Relaxed structures from a DFT study of these cases:
- the reaction HfCl4 → HfCl3* + Cl* on bare Co(0001)
- HfCl4 adsorbed on bare Co(0001)

They can include metastable forms and reference structures, such as a clean host or a free molecule. Learned potentials proposed many of the starting structures, and made any amorphous part.

A slab (Cl4Co64Hf, net moment 114.4 μB), relaxed in r2SCAN+rVV10 with the first 32 atoms held:
69
Lattice="9.8533 0 0 -4.9267 8.5332 0 0 0 25" pbc="T T F"
Co 0 1.422 6
Co 2.463 1.422 6
Co 4.927 1.422 6
Co 7.39 1.422 6
Co -1.232 3.556 6
Co 1.232 3.556 6
Co 3.695 3.556 6
Co 6.158 3.556 6
Co -2.463 5.689 6
Co 0 5.689 6
Co 2.463 5.689 6
Co 4.927 5.689 6
Co -3.695 7.822 6
Co -1.232 7.822 6
Co 1.232 7.822 6
Co 3.695 7.822 6
Co 1.232 0.711 8.001
Co 3.695 0.711 8.001
Co 6.158 0.711 8.001
Co 8.622 0.711 8.001
Co 0 2.844 8.001
Co 2.463 2.844 8.001
Co 4.927 2.844 8.001
Co 7.39 2.844 8.001
Co -1.232 4.978 8.001
Co 1.232 4.978 8.001
Co 3.695 4.978 8.001
Co 6.158 4.978 8.001
Co -2.463 7.111 8.001
Co 0 7.111 8.001
Co 2.463 7.111 8.001
Co 4.927 7.111 8.001
Co 7.396 1.366 10.023
Co -1.2 3.579 10.026
Co 6.107 3.598 10.024
Co 2.459 5.692 10.038
Co -3.701 7.824 10.049
Co -0.029 1.433 10.093
Co 2.459 1.419 10.053
Co 4.935 1.432 10.095
Co 1.23 3.551 10.072
Co 3.685 3.553 10.069
Co -2.474 5.667 10.094
Co -0.01 5.699 10.072
Co 4.932 5.698 10.089
Co -1.241 7.827 10.053
Co 1.219 7.824 10.07
Co 3.7 7.83 10.089
Co 7.366 2.835 11.77
Co 1.219 0.721 11.964
Co 3.667 0.7 11.995
Co 6.149 0.711 12.048
Co 2.458 2.839 11.965
Co 4.918 2.842 12.048
Co 0 2.871 12.046
Co -1.214 4.973 12.043
Co 1.245 4.99 11.976
Co 3.688 4.98 11.968
Co -2.465 7.102 11.966
Co -0.012 7.117 11.967
Co 2.457 7.112 11.969
Co 4.934 7.12 11.978
Co 8.608 0.717 12.126
Co 6.153 4.971 12.127
Hf 7.381 2.842 14.08
Cl 5.176 1.573 14.222
Cl -0.317 4.081 14.306
Cl 8.536 0.761 14.652
Cl 6.157 4.882 14.657

A slab (Cl4Co64Hf, net moment 114.4 μB), relaxed in r2SCAN+rVV10 with the first 32 atoms held:
69
Lattice="9.8533 0 0 -4.9267 8.5332 0 0 0 25" pbc="T T F"
Co 0 1.422 6
Co 2.463 1.422 6
Co 4.927 1.422 6
Co 7.39 1.422 6
Co -1.232 3.556 6
Co 1.232 3.556 6
Co 3.695 3.556 6
Co 6.158 3.556 6
Co -2.463 5.689 6
Co 0 5.689 6
Co 2.463 5.689 6
Co 4.927 5.689 6
Co -3.695 7.822 6
Co -1.232 7.822 6
Co 1.232 7.822 6
Co 3.695 7.822 6
Co 1.232 0.711 8.001
Co 3.695 0.711 8.001
Co 6.158 0.711 8.001
Co 8.622 0.711 8.001
Co 0 2.844 8.001
Co 2.463 2.844 8.001
Co 4.927 2.844 8.001
Co 7.39 2.844 8.001
Co -1.232 4.978 8.001
Co 1.232 4.978 8.001
Co 3.695 4.978 8.001
Co 6.158 4.978 8.001
Co -2.463 7.111 8.001
Co 0 7.111 8.001
Co 2.463 7.111 8.001
Co 4.927 7.111 8.001
Co 4.933 1.365 10.024
Co 3.644 3.597 10.024
Co 6.19 3.578 10.028
Co -0.005 5.692 10.037
Co 3.689 7.824 10.049
Co -0.004 1.42 10.053
Co 2.472 1.432 10.101
Co 7.362 1.432 10.092
Co -1.234 3.551 10.072
Co 1.223 3.553 10.069
Co -2.474 5.698 10.071
Co 2.467 5.698 10.088
Co 4.916 5.667 10.093
Co -3.704 7.828 10.054
Co -1.243 7.823 10.07
Co 1.237 7.829 10.09
Co 4.901 2.833 11.771
Co 1.202 0.698 11.998
Co 3.686 0.71 12.049
Co 8.607 0.72 11.963
Co -0.005 2.838 11.965
Co 7.39 2.869 12.046
Co -1.22 4.99 11.975
Co 1.225 4.978 11.966
Co 6.175 4.973 12.043
Co -2.475 7.116 11.966
Co -0.007 7.111 11.97
Co 2.471 7.119 11.979
Co 4.924 7.102 11.966
Co 6.145 0.717 12.126
Co 2.454 2.842 12.052
Co 3.69 4.969 12.125
Hf 4.923 2.847 14.081
Cl 2.717 1.575 14.22
Cl 7.08 4.084 14.3
Cl 6.066 0.76 14.655
Cl 3.694 4.882 14.657

A slab (Cl4Co64Hf, net moment 114.4 μB), relaxed in r2SCAN+rVV10 with the first 32 atoms held:
69
Lattice="9.8533 0 0 -4.9267 8.5332 0 0 0 25" pbc="T T F"
Co 0 1.422 6
Co 2.463 1.422 6
Co 4.927 1.422 6
Co 7.39 1.422 6
Co -1.232 3.556 6
Co 1.232 3.556 6
Co 3.695 3.556 6
Co 6.158 3.556 6
Co -2.463 5.689 6
Co 0 5.689 6
Co 2.463 5.689 6
Co 4.927 5.689 6
Co -3.695 7.822 6
Co -1.232 7.822 6
Co 1.232 7.822 6
Co 3.695 7.822 6
Co 1.232 0.711 8.001
Co 3.695 0.711 8.001
Co 6.158 0.711 8.001
Co 8.622 0.711 8.001
Co 0 2.844 8.001
Co 2.463 2.844 8.001
Co 4.927 2.844 8.001
Co 7.39 2.844 8.001
Co -1.232 4.978 8.001
Co 1.232 4.978 8.001
Co 3.695 4.978 8.001
Co 6.158 4.978 8.001
Co -2.463 7.111 8.001
Co 0 7.111 8.001
Co 2.463 7.111 8.001
Co 4.927 7.111 8.001
Co -0.052 1.437 10.021
Co 2.507 1.454 10.035
Co 6.15 3.557 10.04
Co 0 5.694 10.048
Co -3.714 7.78 10.021
Co 4.921 1.417 10.084
Co 7.386 1.416 10.086
Co 1.24 3.543 10.084
Co -1.239 3.567 10.057
Co 3.683 3.563 10.084
Co -2.462 5.686 10.058
Co 2.46 5.696 10.052
Co 4.914 5.698 10.087
Co -1.244 7.844 10.083
Co 1.231 7.824 10.051
Co 3.714 7.839 10.105
Co 1.229 0.714 11.789
Co 6.153 0.704 11.973
Co 4.915 2.843 11.974
Co -0.007 2.853 11.967
Co 7.373 2.855 11.973
Co -1.23 4.984 11.966
Co 1.228 4.992 11.973
Co 3.681 4.984 11.975
Co 6.155 4.965 11.975
Co -2.463 7.107 11.967
Co 0.007 7.107 11.97
Co 2.478 7.124 11.97
Co 3.68 0.699 12.107
Co 8.62 0.744 12.109
Co 2.441 2.845 12.11
Co 4.949 7.1 12.112
Hf 1.168 0.68 14.115
Cl 3.537 0.049 14.5
Cl 8.66 1.296 14.522
Cl 1.827 3.039 14.507
Cl 5.429 6.866 14.528

A slab (Cl4Co64Hf, net moment 114.5 μB), relaxed in r2SCAN+rVV10 with the first 32 atoms held:
69
Lattice="9.8533 0 0 -4.9267 8.5332 0 0 0 25" pbc="T T F"
Co 0 1.422 6
Co 2.463 1.422 6
Co 4.927 1.422 6
Co 7.39 1.422 6
Co -1.232 3.556 6
Co 1.232 3.556 6
Co 3.695 3.556 6
Co 6.158 3.556 6
Co -2.463 5.689 6
Co 0 5.689 6
Co 2.463 5.689 6
Co 4.927 5.689 6
Co -3.695 7.822 6
Co -1.232 7.822 6
Co 1.232 7.822 6
Co 3.695 7.822 6
Co 1.232 0.711 8.001
Co 3.695 0.711 8.001
Co 6.158 0.711 8.001
Co 8.622 0.711 8.001
Co 0 2.844 8.001
Co 2.463 2.844 8.001
Co 4.927 2.844 8.001
Co 7.39 2.844 8.001
Co -1.232 4.978 8.001
Co 1.232 4.978 8.001
Co 3.695 4.978 8.001
Co 6.158 4.978 8.001
Co -2.463 7.111 8.001
Co 0 7.111 8.001
Co 2.463 7.111 8.001
Co 4.927 7.111 8.001
Co 1.227 3.55 10.04
Co -1.236 3.554 10.05
Co 3.69 3.555 10.047
Co -0.005 1.411 10.077
Co 2.459 1.409 10.08
Co 4.917 1.424 10.057
Co 7.388 1.425 10.055
Co 6.153 3.562 10.057
Co -2.474 5.692 10.058
Co -0.012 5.695 10.057
Co 2.465 5.695 10.058
Co 4.928 5.691 10.057
Co -3.702 7.828 10.107
Co -1.225 7.83 10.076
Co 1.227 7.817 10.071
Co 3.679 7.829 10.074
Co 3.713 0.721 12.016
Co 6.155 0.728 11.957
Co 8.599 0.72 12.004
Co -0.011 2.862 11.967
Co 2.467 2.859 11.965
Co 4.932 2.853 11.97
Co 7.374 2.856 11.974
Co -1.241 4.959 11.965
Co 1.227 4.967 11.95
Co 3.696 4.957 11.963
Co 6.154 4.994 12.007
Co -2.455 7.085 12.043
Co 0.03 7.076 12.022
Co 2.43 7.078 12.026
Co 4.908 7.082 12.044
Co 1.225 0.77 12.058
Cl 3.615 7.632 14.111
Cl -1.158 7.693 14.084
Hf -3.701 7.382 14.26
Cl 1.216 1.241 14.603
Cl 6.198 5.603 15.775

A slab (Cl4Co64Hf, net moment 114.4 μB), relaxed in r2SCAN+rVV10 with the first 32 atoms held:
69
Lattice="9.8533 0 0 -4.9267 8.5332 0 0 0 25" pbc="T T F"
Co 0 1.422 6
Co 2.463 1.422 6
Co 4.927 1.422 6
Co 7.39 1.422 6
Co -1.232 3.556 6
Co 1.232 3.556 6
Co 3.695 3.556 6
Co 6.158 3.556 6
Co -2.463 5.689 6
Co 0 5.689 6
Co 2.463 5.689 6
Co 4.927 5.689 6
Co -3.695 7.822 6
Co -1.232 7.822 6
Co 1.232 7.822 6
Co 3.695 7.822 6
Co 1.232 0.711 8.001
Co 3.695 0.711 8.001
Co 6.158 0.711 8.001
Co 8.622 0.711 8.001
Co 0 2.844 8.001
Co 2.463 2.844 8.001
Co 4.927 2.844 8.001
Co 7.39 2.844 8.001
Co -1.232 4.978 8.001
Co 1.232 4.978 8.001
Co 3.695 4.978 8.001
Co 6.158 4.978 8.001
Co -2.463 7.111 8.001
Co 0 7.111 8.001
Co 2.463 7.111 8.001
Co 4.927 7.111 8.001
Co -0.004 1.424 10.049
Co 3.678 3.5 10.023
Co 2.422 5.716 10.027
Co 4.967 5.73 10.023
Co -1.238 7.825 10.038
Co 2.447 1.429 10.089
Co 4.928 1.423 10.068
Co 7.389 1.428 10.053
Co -1.236 3.552 10.052
Co 1.251 3.566 10.095
Co 6.141 3.565 10.094
Co -2.464 5.685 10.071
Co -0.01 5.683 10.069
Co -3.71 7.831 10.089
Co 1.232 7.831 10.073
Co 3.696 7.801 10.091
Co 3.711 4.969 11.77
Co 1.215 0.72 11.979
Co 3.694 0.713 11.968
Co 6.162 0.716 11.965
Co 8.615 0.701 11.965
Co 4.929 2.846 12.043
Co 7.41 2.834 11.999
Co 0.002 2.852 11.965
Co -1.232 4.973 11.966
Co 1.224 5.002 12.042
Co 6.159 4.979 12.042
Co -2.464 7.112 11.97
Co -0.024 7.124 11.972
Co 2.438 7.106 12.05
Co 2.471 2.849 12.127
Co 4.924 7.104 12.125
Hf 3.704 4.978 14.079
Cl 5.915 3.708 14.21
Cl 1.557 6.223 14.311
Cl 4.94 7.013 14.648
Cl 2.557 2.898 14.662

A slab (Cl4Co64Hf, net moment 114.4 μB), relaxed in r2SCAN+rVV10 with the first 32 atoms held:
69
Lattice="9.8533 0 0 -4.9267 8.5332 0 0 0 25" pbc="T T F"
Co 0 1.422 6
Co 2.463 1.422 6
Co 4.927 1.422 6
Co 7.39 1.422 6
Co -1.232 3.556 6
Co 1.232 3.556 6
Co 3.695 3.556 6
Co 6.158 3.556 6
Co -2.463 5.689 6
Co 0 5.689 6
Co 2.463 5.689 6
Co 4.927 5.689 6
Co -3.695 7.822 6
Co -1.232 7.822 6
Co 1.232 7.822 6
Co 3.695 7.822 6
Co 1.232 0.711 8.001
Co 3.695 0.711 8.001
Co 6.158 0.711 8.001
Co 8.622 0.711 8.001
Co 0 2.844 8.001
Co 2.463 2.844 8.001
Co 4.927 2.844 8.001
Co 7.39 2.844 8.001
Co -1.232 4.978 8.001
Co 1.232 4.978 8.001
Co 3.695 4.978 8.001
Co 6.158 4.978 8.001
Co -2.463 7.111 8.001
Co 0 7.111 8.001
Co 2.463 7.111 8.001
Co 4.927 7.111 8.001
Co -0.062 1.446 10.023
Co 2.516 1.445 10.022
Co 6.154 3.558 10.038
Co -3.7 7.783 10.027
Co 1.227 7.826 10.049
Co 4.923 1.414 10.089
Co 7.384 1.413 10.088
Co 1.227 3.543 10.097
Co -1.234 3.565 10.069
Co 3.688 3.565 10.069
Co -2.46 5.693 10.071
Co 0.001 5.694 10.052
Co 2.454 5.694 10.054
Co 4.914 5.693 10.072
Co -1.255 7.841 10.093
Co 3.709 7.842 10.092
Co 1.229 0.739 11.769
Co 6.154 0.7 11.979
Co -0.003 2.853 12.048
Co 2.46 2.852 12.048
Co 4.923 2.85 11.969
Co 7.385 2.85 11.967
Co -1.229 4.985 11.965
Co 1.228 5.008 11.998
Co 3.685 4.985 11.967
Co 6.154 4.959 11.974
Co -2.485 7.099 12.044
Co -0.013 7.117 11.964
Co 2.471 7.117 11.965
Co 4.94 7.098 12.048
Co 3.683 0.719 12.125
Co 8.626 0.72 12.125
Hf 1.225 0.72 14.079
Cl 1.229 3.267 14.213
Cl -3.705 6.768 14.302
Cl 3.603 0.761 14.655
Cl 8.701 0.77 14.654

A slab (Cl4Co64Hf, net moment 114.5 μB), relaxed in r2SCAN+rVV10 with the first 32 atoms held:
69
Lattice="9.8533 0 0 -4.9267 8.5332 0 0 0 25" pbc="T T F"
Co 0 1.422 6
Co 2.463 1.422 6
Co 4.927 1.422 6
Co 7.39 1.422 6
Co -1.232 3.556 6
Co 1.232 3.556 6
Co 3.695 3.556 6
Co 6.158 3.556 6
Co -2.463 5.689 6
Co 0 5.689 6
Co 2.463 5.689 6
Co 4.927 5.689 6
Co -3.695 7.822 6
Co -1.232 7.822 6
Co 1.232 7.822 6
Co 3.695 7.822 6
Co 1.232 0.711 8.001
Co 3.695 0.711 8.001
Co 6.158 0.711 8.001
Co 8.622 0.711 8.001
Co 0 2.844 8.001
Co 2.463 2.844 8.001
Co 4.927 2.844 8.001
Co 7.39 2.844 8.001
Co -1.232 4.978 8.001
Co 1.232 4.978 8.001
Co 3.695 4.978 8.001
Co 6.158 4.978 8.001
Co -2.463 7.111 8.001
Co 0 7.111 8.001
Co 2.463 7.111 8.001
Co 4.927 7.111 8.001
Co 6.157 3.551 10.05
Co -0.002 5.688 10.043
Co 4.907 5.666 10.038
Co -3.66 7.839 10.048
Co 1.219 7.822 10.048
Co 3.671 7.848 10.027
Co 0 1.41 10.086
Co 2.466 1.433 10.099
Co 4.911 1.423 10.061
Co 7.392 1.428 10.07
Co 1.23 3.549 10.057
Co -1.235 3.558 10.05
Co 3.682 3.57 10.102
Co -2.469 5.707 10.067
Co 2.48 5.686 10.081
Co -1.243 7.829 10.101
Co 4.918 7.13 11.868
Co 6.156 0.71 11.966
Co 7.388 2.842 11.979
Co -0.025 2.852 11.964
Co 2.442 2.883 12.034
Co 4.947 2.85 11.969
Co -1.23 4.977 11.965
Co 1.223 4.987 11.958
Co 6.151 4.976 11.957
Co 0.007 7.11 11.973
Co 2.459 7.122 11.962
Co 1.197 0.686 12.059
Co 3.73 0.702 12.06
Co 8.617 0.698 12.05
Co 3.701 4.993 12.132
Co -2.481 7.078 12.063
Cl 2.478 1.487 13.881
Hf 4.881 6.965 14.237
Cl 3.645 4.993 14.724
Cl -2.733 6.629 14.901
Cl 8.736 0.323 15.117
